Relaxed structures: P-6m2 NbN(10-10) on P6/mmm HfB2(11-20)

7 cells of NbN(10-10) on 3 of HfB2(11-20), with [2-423] along [1-101]; the film is strained by −0.6% and −4.0% in the plane and +1.2% along its normal. The learned potential PET-MAD placed the film on the substrate, for up to three pairs of terminations. DFT then relaxed up to 6 Å on each side of the interface, with the rest of the substrate held and the rest of the film rigid, and the same atoms of each slab alone.

The interface (48 B, 24 Hf, 35 N and 35 Nb atoms), relaxed in r2SCAN+rVV10:
142
Lattice="3.4754 5.4261 0 -6.9507 5.4261 0 0 0 38.4" pbc="T T F"
Hf -3.475 2.712 7.296
Hf 0.001 2.712 7.296
Hf -3.475 8.139 7.296
B -5.211 4.552 7.373
B -1.736 4.552 7.373
B 1.74 4.552 7.373
B -5.214 6.293 7.377
B -1.738 6.293 7.377
B 1.737 6.293 7.377
B -1.738 1.81 8.884
B -1.736 3.615 8.886
B 1.739 3.615 8.886
Hf -6.949 5.426 8.877
Hf -3.474 5.426 8.877
Hf 0.001 5.426 8.877
B -5.213 7.236 8.884
B -1.738 7.236 8.884
B -1.736 9.041 8.886
Hf -3.476 2.714 10.444
Hf -0.001 2.714 10.444
Hf -3.476 8.14 10.444
B -5.212 4.521 10.464
B -1.736 4.521 10.464
B 1.739 4.521 10.464
B -5.212 6.332 10.464
B -1.737 6.332 10.464
B 1.738 6.332 10.464
Hf 0 0 12.019
B -1.738 1.809 12.019
B -1.738 3.617 12.019
B 1.738 3.617 12.019
Hf -3.475 5.426 12.019
Hf 0 5.426 12.019
B -5.213 7.235 12.019
B -1.738 7.235 12.019
B -1.738 9.043 12.019
Hf -0.003 2.719 13.593
B -5.212 4.52 13.569
B -1.737 4.523 13.592
B 1.733 4.525 13.593
B -5.214 6.332 13.569
B -1.733 6.328 13.593
B 1.737 6.329 13.592
Hf -3.475 8.139 13.582
Hf 0.003 8.134 13.592
Hf -3.47 5.434 15.124
Hf 3.47 5.418 15.124
B -5.222 7.236 15.115
B -1.729 9.043 15.115
B -1.731 1.81 15.178
B -1.745 3.616 15.178
B 1.738 3.608 15.177
Hf 0 5.426 15.158
B -1.738 7.244 15.177
B -5.204 4.545 16.615
B -5.223 6.307 16.615
Hf -0.009 2.732 16.736
Hf 0.009 8.121 16.735
B 1.751 4.511 16.788
B -1.769 4.551 16.797
B -1.752 6.342 16.788
B 1.769 6.302 16.798
Hf -3.475 8.139 16.764
B -5.32 7.124 18.086
B -1.631 9.155 18.085
Hf -6.876 5.387 18.235
Hf 0 5.426 18.166
Hf -3.55 5.465 18.235
B -1.652 1.831 18.368
B -1.824 3.595 18.368
B 1.64 3.35 18.49
B -1.64 7.503 18.49
N -1.037 1.497 19.808
N -2.439 3.929 19.808
N 1.53 3.194 20.026
N -1.531 7.658 20.026
N 0 5.426 20.213
N -3.92 6.174 20.214
N -3.032 10.105 20.213
Nb -0.492 3.488 20.756
Nb -4.508 4.24 20.761
Nb -5.919 6.613 20.761
Nb 0.491 7.364 20.756
Nb -3.476 8.139 20.805
Nb 1.977 5.062 20.876
Nb -1.978 5.791 20.876
N 0.246 2.325 22.477
N -3.723 3.102 22.477
N -1.245 4.635 22.524
N -5.213 5.426 22.521
N 1.244 6.218 22.524
N -2.731 6.982 22.537
N -4.221 9.296 22.537
Nb -0.241 0.394 23.39
Nb -1.738 2.713 23.366
Nb 0.738 4.259 23.39
Nb -3.235 5.032 23.39
Nb -0.739 6.594 23.39
Nb -4.719 7.361 23.383
Nb -2.233 8.918 23.383
N -0.992 1.551 25.099
N 1.49 3.101 25.099
N -2.482 3.876 25.099
N 0.001 5.427 25.099
N -3.971 6.202 25.099
N -1.489 7.752 25.099
N -2.978 10.078 25.099
Nb -0.499 3.488 25.967
Nb -4.471 4.263 25.967
Nb 1.984 5.038 25.967
Nb -1.988 5.813 25.967
Nb -5.96 6.589 25.967
Nb 0.494 7.364 25.967
Nb -3.478 8.139 25.967
N 0.247 2.326 27.688
N -3.725 3.101 27.688
N -1.243 4.651 27.688
N -5.215 5.426 27.688
N 1.24 6.202 27.688
N -2.732 6.977 27.688
N -4.222 9.302 27.688
Nb -0.25 0.387 28.558
Nb -1.739 2.713 28.558
Nb 0.743 4.263 28.558
Nb -3.229 5.038 28.558
Nb -0.746 6.589 28.558
Nb -4.718 7.364 28.558
Nb -2.236 8.914 28.558
N -0.993 1.551 30.254
N 1.49 3.101 30.254
N -2.482 3.876 30.254
N 0 5.427 30.254
N -3.972 6.202 30.254
N -1.489 7.752 30.254
N -2.979 10.078 30.254
Nb -0.496 3.491 31.134
Nb -4.468 4.266 31.134
Nb 1.987 5.041 31.134
Nb -1.985 5.816 31.134
Nb -5.957 6.591 31.134
Nb 0.497 7.366 31.134
Nb -3.475 8.142 31.134

The strained slab of P-6m2 NbN(10-10) alone (35 N and 35 Nb atoms), relaxed in r2SCAN+rVV10:
70
Lattice="3.4754 5.4261 0 -6.9507 5.4261 0 0 0 25.6" pbc="T T F"
N -0.995 1.551 7.285
N 1.488 3.101 7.285
N -2.484 3.876 7.285
N -0.002 5.426 7.285
N -3.974 6.202 7.285
N -1.491 7.752 7.285
N -2.981 10.077 7.285
Nb -0.498 3.489 7.914
Nb -4.47 4.264 7.914
Nb 1.984 5.039 7.914
Nb -1.988 5.814 7.914
Nb -5.959 6.59 7.914
Nb 0.495 7.365 7.914
Nb -3.477 8.14 7.914
N 0.247 2.327 9.675
N -3.725 3.102 9.675
N -1.242 4.652 9.675
N -5.214 5.427 9.675
N 1.24 6.202 9.675
N -2.732 6.978 9.675
N -4.221 9.303 9.675
Nb -0.25 0.389 10.544
Nb -1.739 2.714 10.544
Nb 0.743 4.264 10.544
Nb -3.228 5.04 10.544
Nb -0.746 6.59 10.544
Nb -4.718 7.365 10.544
Nb -2.235 8.915 10.544
N -0.992 1.552 12.275
N 1.49 3.103 12.275
N -2.482 3.878 12.275
N 0.001 5.428 12.275
N -3.971 6.203 12.275
N -1.489 7.754 12.275
N -2.978 10.079 12.275
Nb -0.499 3.489 13.142
Nb -4.471 4.264 13.142
Nb 1.984 5.04 13.142
Nb -1.988 5.815 13.142
Nb -5.96 6.59 13.142
Nb 0.494 7.365 13.142
Nb -3.478 8.14 13.142
N 0.247 2.327 14.863
N -3.725 3.102 14.863
N -1.243 4.653 14.863
N -5.215 5.428 14.863
N 1.24 6.203 14.863
N -2.732 6.978 14.863
N -4.222 9.304 14.863
Nb -0.25 0.389 15.733
Nb -1.739 2.714 15.733
Nb 0.743 4.264 15.733
Nb -3.228 5.04 15.733
Nb -0.746 6.59 15.733
Nb -4.718 7.365 15.733
Nb -2.236 8.915 15.733
N -0.993 1.552 17.429
N 1.49 3.103 17.429
N -2.482 3.878 17.429
N 0 5.428 17.429
N -3.972 6.203 17.429
N -1.489 7.753 17.429
N -2.979 10.079 17.429
Nb -0.496 3.492 18.309
Nb -4.468 4.267 18.309
Nb 1.987 5.042 18.309
Nb -1.985 5.817 18.309
Nb -5.957 6.593 18.309
Nb 0.497 7.368 18.309
Nb -3.475 8.143 18.309
